Relaxed crystal structures

NaAuBi (P4/nmm), relaxed in r2SCAN:
{"group": "P4/nmm", "origin": 2, "cell": {"a": 4.615, "c": 7.278}, "sites": [["Bi", "2c", 0.25, 0.25, 0.2449], ["Na", "2c", 0.25, 0.25, 0.7009], ["Au", "2a", 0.75, 0.25, 0]]}

NaRhSb (P4/nmm), relaxed in r2SCAN:
{"group": "P4/nmm", "origin": 2, "cell": {"a": 4.38, "c": 6.966}, "sites": [["Sb", "2c", 0.25, 0.25, 0.2063], ["Na", "2c", 0.25, 0.25, 0.6729], ["Rh", "2a", 0.75, 0.25, 0]]}

NaRhAs (P4/nmm), relaxed in r2SCAN:
{"group": "P4/nmm", "origin": 2, "cell": {"a": 4.028, "c": 6.997}, "sites": [["As", "2c", 0.25, 0.25, 0.2043], ["Na", "2c", 0.25, 0.25, 0.6541], ["Rh", "2a", 0.75, 0.25, 0]]}

NaHgBi (P4/nmm), relaxed in r2SCAN:
{"group": "P4/nmm", "origin": 2, "cell": {"a": 4.873, "c": 7.4}, "sites": [["Bi", "2c", 0.25, 0.25, 0.2528], ["Na", "2c", 0.25, 0.25, 0.6969], ["Hg", "2a", 0.75, 0.25, 0]]}
